Relaxed structures: Pnma CaZrO3(100) on C2/c Y2MoO6(010)

2 cells of CaZrO3(100) on 1 of Y2MoO6(010), with [001] along [001]; the film is strained by −2.8% and −4.6% in the plane and +2.7% along its normal. The learned potential PET-MAD placed the film on the substrate, for up to three pairs of terminations. DFT then relaxed up to 6 Å on each side of the interface, with the rest of the substrate held and the rest of the film rigid, and the same atoms of each slab alone.

The interface (28 Ca, 16 Mo, 180 O, 32 Y and 28 Zr atoms), relaxed in r2SCAN+rVV10:
284
Lattice="5.3349 0 0 0.2295 15.4876 0 0 0 56" pbc="T T F"
O 4.602 1.832 7.044
O 2.706 6.643 7.162
O 5.028 9.293 7.22
O 0.609 14.278 7.168
O 4.788 4.743 7.301
O 3.155 11.379 7.41
Y 0.664 2.935 8.011
Y 4.351 0.043 8.105
Mo 3.601 5.619 8.281
Y 1.6 12.899 8.285
Mo 4.153 10.276 8.379
Y 1.2 7.891 8.458
O 2.533 4.261 8.847
O 5.278 11.563 9.09
O 4.951 6.499 9.219
O 2.761 9.375 9.175
O 2.963 14.338 9.307
O 0.271 1.272 9.5
O 2.461 6.679 9.812
O 5.337 9.119 9.817
O 2.972 1.607 9.929
O 5.309 3.725 10.025
O 5.512 13.968 9.98
O 2.746 11.96 10.173
Mo 4.069 13.094 10.735
Mo 4.267 2.417 10.817
Y 1.433 0.011 10.862
Y 1.59 5.123 11.099
Y 4.075 7.745 11.144
Y 1.263 10.387 11.116
O 3.381 3.644 11.787
O 4.848 11.877 11.791
O 3.409 14.244 11.931
O 4.901 1.254 12.02
O 0.148 6.322 12.139
O 2.721 9.179 12.148
O 2.831 6.325 12.561
O 5.401 9.163 12.561
O 2.194 1.238 12.702
O 0.703 14.25 12.702
O 0.738 3.647 12.919
O 2.159 11.84 12.919
Y 1.448 7.744 13.543
Y 4.282 5.131 13.635
Y 3.95 10.356 13.635
Y 4.001 0 13.844
Mo 1.553 2.388 13.914
Mo 1.344 13.099 13.914
O 2.78 3.549 14.608
O 5.452 11.939 14.608
O 0.153 1.635 14.781
O 2.744 13.852 14.781
O 5.384 6.614 14.953
O 2.848 8.874 14.953
O 2.733 1.13 15.258
O 5.499 14.358 15.258
O 2.629 6.108 15.43
O 0.268 9.379 15.43
O 5.337 4.195 15.603
O 2.895 11.293 15.603
Mo 1.23 5.355 16.297
Mo 1.668 10.132 16.297
Y 4.116 7.744 16.367
Y 3.835 2.612 16.576
Y 4.397 12.875 16.576
Y 1.334 0 16.669
O 2.045 4.096 17.292
O 0.852 11.391 17.292
O 0.588 6.506 17.509
O 2.309 8.982 17.509
O 5.286 1.419 17.65
O 2.946 14.069 17.65
O 2.619 1.419 18.052
O 0.278 14.069 18.052
O 3.255 6.506 18.192
O 4.976 8.982 18.192
O 4.712 4.096 18.409
O 3.52 11.391 18.409
Y 4.001 0 19.033
Y 1.167 2.612 19.125
Y 1.73 12.875 19.125
Y 1.448 7.744 19.335
Mo 3.897 5.355 19.404
Mo 4.335 10.132 19.404
O 2.67 4.195 20.099
O 0.227 11.293 20.099
O 5.296 6.108 20.271
O 2.936 9.379 20.271
O 0.066 1.13 20.443
O 2.832 14.358 20.443
O 2.717 6.614 20.748
O 0.18 8.874 20.748
O 2.821 1.635 20.92
O 5.411 13.852 20.92
O 0.113 3.549 21.093
O 2.785 11.939 21.093
Mo 4.22 2.388 21.787
Mo 4.012 13.099 21.787
Y 1.334 0 21.857
Y 1.615 5.131 22.066
Y 1.282 10.356 22.066
Y 4.116 7.744 22.159
O 3.405 3.647 22.782
O 4.827 11.84 22.782
O 4.862 1.238 22.999
O 3.37 14.25 22.999
O 0.156 6.305 23.195
O 2.713 9.142 23.191
O 2.82 6.344 23.496
O 5.394 9.138 23.501
O 0.743 14.287 23.725
O 2.176 1.227 23.754
O 2.155 11.867 23.77
O 0.743 3.638 24.094
Y 1.4 7.719 24.583
Y 3.959 10.299 24.617
Y 4.201 5.187 24.676
Mo 1.416 13.069 24.847
Y 4.292 15.469 24.857
Mo 1.6 2.362 24.989
O 5.318 12.094 25.372
O 2.976 3.393 25.559
O 2.837 13.88 25.659
O 0.211 1.631 25.92
O 2.439 5.932 26.113
O 5.158 6.624 26.051
O 2.788 8.918 26.056
O 0.174 9.325 26.236
O 2.572 11.449 26.285
O 2.772 0.977 26.367
O 0.262 14.465 26.386
O 0.159 4.23 27.085
Mo 1.573 10.169 27.109
Y 4.289 12.961 27.307
Y 3.978 2.559 27.413
Mo 1.18 5.803 27.376
Y 4.17 7.93 27.672
O 0.394 11.341 27.82
Y 1.354 0.018 27.923
O 1.321 7.521 27.921
O 2.527 13.384 28.514
O 2.472 9.9 28.626
O 2.285 2.219 28.715
O 2.243 5.055 28.682
O 4.949 6.048 29.015
O 4.976 1.355 29.102
O 5.037 9.147 29.317
O 5.161 13.837 29.295
Ca 0.828 3.629 29.869
Ca 0.835 11.574 30.014
O 2.916 7.602 30.075
O 2.645 15.423 30.118
Zr 3.427 13.523 30.346
Zr 3.3 1.743 30.416
Zr 3.46 5.66 30.367
Zr 3.494 9.527 30.531
O 4.017 3.691 30.585
Ca 0.756 7.571 30.57
O 3.958 11.533 30.601
Ca 0.624 15.302 30.956
O 1.718 5.222 31.49
O 1.712 10.025 31.535
O 1.703 2.318 31.61
O 1.793 13.008 31.581
O 4.341 1.335 32.197
O 4.39 6.122 32.15
O 4.472 13.914 32.199
O 4.367 9.151 32.298
Ca 3.264 3.748 32.926
O 1.369 7.615 33.003
Ca 3.361 11.533 32.953
O 1.471 15.367 33.121
Zr 0.735 5.686 33.297
Zr 0.789 9.552 33.344
Zr 0.671 1.838 33.368
Zr 0.814 13.419 33.368
O 5.389 3.771 33.635
O 5.499 11.501 33.627
Ca 3.507 7.597 33.761
Ca 3.619 15.381 33.766
O 2.326 2.293 34.523
O 2.372 5.244 34.495
O 2.42 10.03 34.523
O 2.469 12.967 34.537
O 4.973 1.359 35.129
O 5.041 6.142 35.135
O 5.087 9.102 35.129
O 5.156 13.886 35.135
Ca 0.782 3.764 35.921
Ca 0.897 11.508 35.921
O 2.793 7.634 36.029
O 2.907 15.378 36.029
Zr 3.324 1.82 36.307
Zr 3.382 5.691 36.306
Zr 3.438 9.564 36.307
Zr 3.497 13.435 36.306
O 3.97 3.748 36.586
O 4.085 11.492 36.586
Ca 0.646 7.62 36.694
Ca 0.76 15.363 36.694
O 1.675 2.28 37.485
O 1.722 5.24 37.48
O 1.789 10.024 37.485
O 1.837 12.984 37.48
O 4.331 1.368 38.095
O 4.4 6.152 38.089
O 4.446 9.112 38.095
O 4.514 13.895 38.089
Ca 3.256 3.748 38.88
Ca 3.371 11.491 38.88
O 1.36 7.62 38.989
O 1.475 15.364 38.989
Zr 0.656 1.82 39.267
Zr 0.715 5.691 39.265
Zr 0.771 9.563 39.267
Zr 0.83 13.435 39.265
O 0.067 3.763 39.545
O 0.182 11.506 39.545
Ca 3.508 7.636 39.653
Ca 3.622 15.38 39.653
O 2.316 2.272 40.439
O 2.362 5.229 40.446
O 2.431 10.016 40.439
O 2.477 12.973 40.446
O 4.973 1.359 41.048
O 5.087 9.102 41.048
O 5.041 6.142 41.054
O 5.156 13.886 41.054
Ca 0.782 3.764 41.84
Ca 0.897 11.508 41.84
O 2.793 7.634 41.948
O 2.907 15.378 41.948
Zr 3.324 1.82 42.227
Zr 3.382 5.691 42.225
Zr 3.438 9.564 42.227
Zr 3.497 13.435 42.225
O 3.97 3.748 42.505
O 4.085 11.492 42.505
Ca 0.646 7.62 42.613
Ca 0.76 15.363 42.613
O 1.675 2.28 43.404
O 1.722 5.24 43.399
O 1.789 10.024 43.404
O 1.837 12.984 43.399
O 4.35 1.355 43.982
O 4.418 6.168 43.976
O 4.465 9.099 43.982
O 4.533 13.911 43.976
Ca 3.248 3.745 44.794
Ca 3.362 11.488 44.794
O 1.377 7.619 44.924
O 1.492 15.363 44.924
Zr 0.631 1.812 45.2
Zr 0.688 5.699 45.196
Zr 0.746 9.555 45.2
Zr 0.803 13.443 45.196
O 0.079 3.762 45.496
Ca 3.541 7.643 45.508
O 0.194 11.506 45.496
Ca 3.656 15.387 45.508
O 2.353 2.168 46.348
O 2.468 9.911 46.348
O 2.397 5.311 46.359
O 2.512 13.055 46.359
O 4.868 1.356 46.869
O 4.932 6.158 46.874
O 4.982 9.099 46.869
O 5.047 13.902 46.874
Ca 0.656 3.781 47.85
Ca 0.77 11.525 47.85
Zr 3.192 1.875 48.179
Zr 3.251 5.645 48.175
Zr 3.307 9.619 48.179
Zr 3.365 13.388 48.175
Ca 0.579 7.643 48.458
Ca 0.694 15.387 48.458
O 3.882 3.755 48.606
O 3.997 11.499 48.606
O 3.57 7.633 48.725
O 3.684 15.377 48.725
O 1.415 1.927 48.939
O 1.477 5.619 48.946
O 1.53 9.671 48.939
O 1.592 13.362 48.946

The strained slab of Pnma CaZrO3(100) alone (28 Ca, 84 O and 28 Zr atoms), relaxed in r2SCAN+rVV10:
140
Lattice="5.3349 0 0 0.2295 15.4876 0 0 0 33.6" pbc="T T F"
O 5.209 1.707 7.121
O 5.264 5.773 7.117
O 5.324 9.451 7.121
O 5.378 13.517 7.117
O 3.193 3.749 7.364
O 3.308 11.493 7.364
O 2.856 7.626 7.454
O 2.97 15.37 7.455
Ca 0.826 3.741 7.598
Ca 0.941 11.485 7.598
Zr 3.436 1.756 7.881
Zr 3.494 5.743 7.887
Zr 3.551 9.5 7.881
Zr 3.609 13.487 7.887
Ca 0.747 7.606 8.22
Ca 0.862 15.35 8.22
O 1.76 2.273 9.19
O 1.808 5.227 9.187
O 1.874 10.017 9.19
O 1.923 12.97 9.187
O 4.281 1.461 9.71
O 4.348 6.072 9.705
O 4.396 9.204 9.71
O 4.462 13.816 9.705
Ca 3.198 3.736 10.537
Ca 3.312 11.48 10.537
O 1.327 7.617 10.582
O 1.442 15.361 10.581
Zr 0.662 1.825 10.867
Zr 0.72 5.68 10.868
Zr 0.776 9.568 10.867
Zr 0.835 13.424 10.868
O 5.361 3.76 11.132
O 5.476 11.503 11.132
Ca 3.495 7.637 11.276
Ca 3.61 15.381 11.276
O 2.283 2.28 12.074
O 2.329 5.208 12.082
O 2.398 10.024 12.074
O 2.444 12.952 12.082
O 4.954 1.355 12.662
O 5.022 6.138 12.668
O 5.068 9.098 12.662
O 5.137 13.882 12.668
Ca 0.763 3.76 13.454
Ca 0.878 11.504 13.454
O 2.774 7.63 13.562
O 2.888 15.374 13.562
Zr 3.305 1.816 13.84
Zr 3.363 5.687 13.839
Zr 3.42 9.56 13.84
Zr 3.478 13.431 13.839
O 3.951 3.744 14.119
O 4.066 11.488 14.119
Ca 0.627 7.615 14.227
Ca 0.741 15.359 14.227
O 1.655 2.276 15.018
O 1.703 5.236 15.013
O 1.77 10.02 15.018
O 1.818 12.979 15.013
O 4.312 1.364 15.628
O 4.381 6.147 15.622
O 4.427 9.108 15.628
O 4.495 13.891 15.622
Ca 3.237 3.743 16.413
Ca 3.352 11.487 16.413
O 1.341 7.616 16.522
O 1.456 15.36 16.522
Zr 0.637 1.815 16.8
Zr 0.696 5.687 16.798
Zr 0.752 9.559 16.8
Zr 0.811 13.431 16.798
O 5.383 3.759 17.078
O 5.498 11.502 17.078
Ca 3.489 7.632 17.186
Ca 3.603 15.376 17.186
O 2.297 2.268 17.972
O 2.343 5.225 17.979
O 2.412 10.011 17.972
O 2.458 12.968 17.979
O 4.954 1.355 18.581
O 5.022 6.138 18.587
O 5.068 9.098 18.581
O 5.137 13.882 18.587
Ca 0.763 3.76 19.373
Ca 0.878 11.504 19.373
O 2.774 7.63 19.481
O 2.888 15.374 19.481
Zr 3.305 1.816 19.759
Zr 3.363 5.687 19.758
Zr 3.42 9.56 19.759
Zr 3.478 13.431 19.758
O 3.951 3.744 20.038
O 4.066 11.488 20.038
Ca 0.627 7.615 20.146
Ca 0.741 15.359 20.146
O 1.655 2.276 20.937
O 1.703 5.236 20.932
O 1.77 10.02 20.937
O 1.818 12.979 20.932
O 4.331 1.351 21.515
O 4.399 6.163 21.509
O 4.446 9.095 21.515
O 4.514 13.907 21.509
Ca 3.229 3.74 22.327
Ca 3.343 11.484 22.327
O 1.358 7.615 22.457
O 1.473 15.358 22.457
Zr 0.612 1.808 22.733
Zr 0.669 5.695 22.729
Zr 0.727 9.551 22.733
Zr 0.784 13.438 22.729
O 0.06 3.758 23.029
Ca 3.522 7.639 23.041
O 0.175 11.502 23.029
Ca 3.637 15.383 23.041
O 2.334 2.163 23.881
O 2.378 5.307 23.892
O 2.449 9.907 23.881
O 2.493 13.051 23.892
O 4.849 1.351 24.402
O 4.913 6.154 24.407
O 4.963 9.095 24.402
O 5.028 13.898 24.407
Ca 0.637 3.777 25.383
Ca 0.751 11.521 25.383
Zr 3.173 1.871 25.712
Zr 3.232 5.641 25.708
Zr 3.288 9.615 25.712
Zr 3.346 13.384 25.708
Ca 0.56 7.639 25.991
Ca 0.675 15.383 25.991
O 3.863 3.751 26.139
O 3.978 11.495 26.139
O 3.55 7.629 26.258
O 3.665 15.373 26.258
O 1.396 1.923 26.472
O 1.458 5.614 26.478
O 1.511 9.666 26.472
O 1.573 13.358 26.478

The interface (28 Ca, 16 Mo, 180 O, 32 Y and 28 Zr atoms), relaxed in r2SCAN+rVV10:
284
Lattice="5.3349 0 0 0.2295 15.4876 0 0 0 56" pbc="T T F"
O 2.655 1.366 7.017
O 3.098 6.318 7.022
O 5.146 9.162 7.021
O 0.233 14.112 7.019
O 5.03 4.219 7.246
O 3.21 11.257 7.25
Y 4.002 -0.001 7.927
Y 1.408 2.579 8.063
Y 1.492 12.906 8.064
Mo 3.98 5.308 8.154
Mo 4.264 10.169 8.153
Y 1.456 7.74 8.296
O 2.839 4.1 8.925
O 5.406 11.378 8.922
O 5.296 6.224 9.039
O 2.955 9.25 9.045
O 0.094 1.167 9.168
O 2.806 14.321 9.169
O 2.697 6.583 9.638
O 0.216 8.896 9.639
O 2.828 1.614 9.825
O 5.408 13.868 9.825
O 0.17 3.559 9.988
O 2.731 11.927 9.986
Mo 4.236 2.438 10.633
Mo 3.996 13.052 10.634
Y 1.333 0 10.678
Y 1.63 5.154 10.929
Y 1.266 10.335 10.929
Y 4.116 7.745 10.98
O 3.411 3.648 11.65
O 4.821 11.84 11.65
O 4.881 1.24 11.787
O 3.35 14.248 11.789
O 0.159 6.322 11.986
O 2.737 9.167 11.987
O 2.831 6.325 12.407
O 5.401 9.163 12.407
O 2.194 1.238 12.548
O 0.703 14.25 12.548
O 0.738 3.647 12.765
O 2.159 11.84 12.765
Y 1.448 7.744 13.388
Y 4.282 5.131 13.481
Y 3.95 10.356 13.481
Y 4.001 0 13.69
Mo 1.553 2.388 13.76
Mo 1.344 13.099 13.76
O 2.78 3.549 14.454
O 5.452 11.939 14.454
O 0.153 1.635 14.627
O 2.744 13.852 14.627
O 5.384 6.614 14.799
O 2.848 8.874 14.799
O 2.733 1.13 15.104
O 5.499 14.358 15.104
O 2.629 6.108 15.276
O 0.268 9.379 15.276
O 5.337 4.195 15.448
O 2.895 11.293 15.448
Mo 1.23 5.355 16.143
Mo 1.668 10.132 16.143
Y 4.116 7.744 16.212
Y 3.835 2.612 16.422
Y 4.397 12.875 16.422
Y 1.334 0 16.514
O 2.045 4.096 17.138
O 0.852 11.391 17.138
O 0.588 6.506 17.355
O 2.309 8.982 17.355
O 5.286 1.419 17.495
O 2.946 14.069 17.495
O 2.619 1.419 17.897
O 0.278 14.069 17.897
O 3.255 6.506 18.038
O 4.976 8.982 18.038
O 4.712 4.096 18.255
O 3.52 11.391 18.255
Y 4.001 0 18.878
Y 1.167 2.612 18.971
Y 1.73 12.875 18.971
Mo 3.897 5.355 19.25
Y 1.448 7.744 19.18
Mo 4.335 10.132 19.25
O 2.67 4.195 19.944
O 0.227 11.293 19.944
O 5.296 6.108 20.117
O 2.936 9.379 20.117
O 0.066 1.13 20.289
O 2.832 14.358 20.289
O 2.717 6.614 20.594
O 0.18 8.874 20.594
O 2.821 1.635 20.766
O 5.411 13.852 20.766
O 0.113 3.549 20.939
O 2.785 11.939 20.939
Mo 4.22 2.388 21.633
Mo 4.012 13.099 21.633
Y 1.334 0 21.703
Y 1.615 5.131 21.912
Y 1.282 10.356 21.912
Y 4.116 7.744 22.004
O 3.405 3.647 22.628
O 4.827 11.84 22.628
O 4.862 1.238 22.845
O 3.37 14.25 22.845
O 0.199 6.369 22.957
O 2.754 9.18 22.998
O 2.872 6.32 23.388
O 2.2 1.273 23.54
O 5.418 9.193 23.472
O 0.763 3.642 23.641
O 0.646 14.229 23.563
O 2.14 11.827 23.769
Y 1.508 7.738 24.338
Y 4.357 5.128 24.447
Y 3.926 10.387 24.522
Y 3.914 0.004 24.651
Mo 1.545 2.443 24.726
Mo 1.235 13.027 24.755
O 0.152 1.52 25.441
O 2.773 3.632 25.405
O 5.391 11.904 25.494
O 2.556 13.88 25.637
O 0.319 6.481 25.712
O 2.965 8.804 25.859
O 2.746 1.235 26.124
O 5.241 14.306 26.122
O 0.217 3.961 26.201
O 2.962 5.993 26.372
O 2.84 11.243 26.52
O 0.313 9.382 26.662
Mo 1.474 5.092 26.979
Y 1.121 0.08 27.132
Y 4.374 7.493 27.278
Mo 1.94 9.833 27.279
Y 4.078 2.709 27.414
Y 4.045 13.13 27.655
O 2.195 3.888 28.098
O 0.279 1.599 28.221
O 0.685 6.02 28.184
O 2.414 8.4 28.334
O 2.397 14.282 28.407
O 1.646 10.799 28.775
O 4.416 11.709 29.305
O 4.803 14.598 29.3
O 4.559 3.849 29.407
O 4.601 7.526 29.446
O 2.973 1.661 29.906
O 2.264 5.645 30.232
Ca 5.474 9.561 30.158
Zr 3.027 15.1 30.222
Ca 0.029 1.665 30.355
Zr 2.802 3.717 30.354
Zr 2.866 7.551 30.51
Ca 5.396 5.621 30.649
Zr 2.863 11.428 30.577
O 2.334 13.304 30.809
O 3.395 9.489 30.888
Ca 5.489 13.23 30.912
O 1.214 3.161 31.627
O 1.161 8.019 31.591
O 1.143 10.93 31.642
O 1.243 0.242 31.669
O 3.814 3.945 32.13
O 4.103 15.012 32.064
O 3.82 7.034 32.223
O 3.892 11.782 32.327
Ca 2.673 1.675 32.939
O 0.761 5.567 33.035
Ca 2.773 9.444 33.088
O 0.824 13.313 33.21
Zr 0.155 3.644 33.369
Zr 0.184 7.504 33.378
Zr 0.35 15.285 33.37
Zr 0.237 11.37 33.453
O 4.814 1.73 33.647
O 4.916 9.425 33.7
Ca 3.038 13.434 33.669
Ca 2.905 5.537 33.761
O 1.764 0.256 34.546
O 1.796 3.194 34.534
O 1.838 7.919 34.544
O 1.867 10.862 34.614
O 4.454 4.091 35.169
O 4.5 7.051 35.162
O 4.569 11.835 35.169
O 4.615 14.795 35.162
Ca 0.195 1.713 35.954
Ca 0.31 9.457 35.954
O 2.206 5.583 36.063
O 2.321 13.327 36.063
Zr 2.795 3.639 36.339
Zr 2.852 7.512 36.341
Zr 2.91 11.383 36.339
Zr 2.966 15.256 36.341
O 3.384 1.697 36.62
O 3.498 9.441 36.62
Ca 5.394 5.568 36.728
Ca 5.508 13.312 36.728
O 1.088 0.229 37.519
O 1.135 3.188 37.514
O 1.202 7.973 37.519
O 1.25 10.932 37.514
O 3.813 4.1 38.123
O 3.859 7.061 38.128
O 3.928 11.844 38.123
O 3.974 14.805 38.128
Ca 2.669 1.696 38.914
Ca 2.784 9.44 38.914
O 0.773 5.569 39.023
O 0.888 13.313 39.023
Zr 0.128 3.64 39.299
Zr 0.184 7.512 39.301
Zr 0.243 11.384 39.299
Zr 0.299 15.256 39.301
O 4.815 1.711 39.579
O 4.93 9.455 39.579
Ca 2.921 5.585 39.687
Ca 3.036 13.329 39.687
O 1.729 0.22 40.473
O 1.776 3.178 40.48
O 1.844 7.964 40.473
O 1.89 10.921 40.48
O 4.454 4.091 41.088
O 4.5 7.051 41.081
O 4.569 11.835 41.088
O 4.615 14.795 41.081
Ca 0.195 1.713 41.873
Ca 0.31 9.457 41.873
O 2.206 5.583 41.982
O 2.321 13.327 41.982
Zr 2.795 3.639 42.258
Zr 2.852 7.512 42.26
Zr 2.91 11.383 42.258
Zr 2.966 15.256 42.26
O 3.384 1.697 42.539
O 3.498 9.441 42.539
Ca 5.394 5.568 42.647
Ca 5.508 13.312 42.647
O 1.088 0.229 43.438
O 1.135 3.188 43.433
O 1.202 7.973 43.438
O 1.25 10.932 43.433
O 3.831 4.116 44.01
O 3.878 7.048 44.016
O 3.946 11.86 44.01
O 3.993 14.791 44.016
Ca 2.661 1.693 44.828
Ca 2.776 9.437 44.828
O 0.79 5.567 44.957
O 0.905 13.311 44.957
Zr 0.101 3.647 45.23
Zr 0.159 7.504 45.234
Zr 0.216 11.391 45.23
Zr 0.274 15.248 45.234
O 4.827 1.711 45.529
Ca 2.954 5.592 45.542
O 4.942 9.454 45.529
Ca 3.069 13.336 45.542
O 1.766 0.116 46.382
O 1.81 3.26 46.393
O 1.881 7.86 46.382
O 1.925 11.004 46.393
O 4.345 4.107 46.908
O 4.395 7.048 46.903
O 4.46 11.85 46.908
O 4.51 14.792 46.903
Ca 0.069 1.73 47.884
Ca 0.184 9.473 47.884
Zr 2.664 3.593 48.209
Zr 2.72 7.568 48.212
Zr 2.779 11.337 48.209
Zr 2.835 15.312 48.212
Ca 5.327 5.592 48.492
Ca 5.442 13.336 48.492
O 3.295 1.704 48.639
O 3.41 9.447 48.639
O 2.983 5.582 48.759
O 3.098 13.325 48.759
O 0.89 3.567 48.979
O 0.943 7.619 48.972
O 1.005 11.311 48.979
O 1.058 15.363 48.972
